Relaxed structures from a DFT study of the gas-phase ligand exchange CuCl + Al(C2H5)3 → Cu(C2H5) + Al(C2H5)2Cl

They can include metastable forms and fragments. Learned potentials proposed many of the starting structures.

A free molecule (2 C, 1 Cu and 5 H atoms, singlet), relaxed in ωB97X-D3(BJ):
8
pbc="F F F"
Cu -2.042 -0.864 0.403
C -0.616 0.374 0.065
H -0.625 1.091 0.904
H -0.905 0.936 -0.84
C 0.767 -0.26 -0.1
H 1.082 -0.806 0.804
H 0.798 -0.975 -0.937
H 1.541 0.505 -0.3

An intermediate (1 Al, 6 C, 1 Cl, 1 Cu and 15 H atoms, singlet), relaxed in ωB97X-D3(BJ):
24
pbc="F F F"
Cu 0.287 2.041 -0.103
Cl -1.925 1.953 -0.023
Al -0.687 -0.079 0.238
C 1.548 0.495 0.097
H 2.192 1.047 0.811
H 1.417 -0.46 0.651
C 2.321 0.203 -1.199
H 1.725 -0.406 -1.895
H 2.587 1.129 -1.734
H 3.261 -0.343 -1.008
C -0.955 -0.584 2.106
H -0.455 -1.55 2.308
H -2.032 -0.773 2.266
C -0.461 0.481 3.098
H 0.62 0.671 2.985
H -0.974 1.444 2.936
H -0.628 0.197 4.151
C -1.02 -1.151 -1.362
H -0.215 -1.905 -1.458
H -1.943 -1.738 -1.202
C -1.142 -0.337 -2.659
H -0.248 0.284 -2.839
H -1.997 0.355 -2.614
H -1.278 -0.973 -3.55
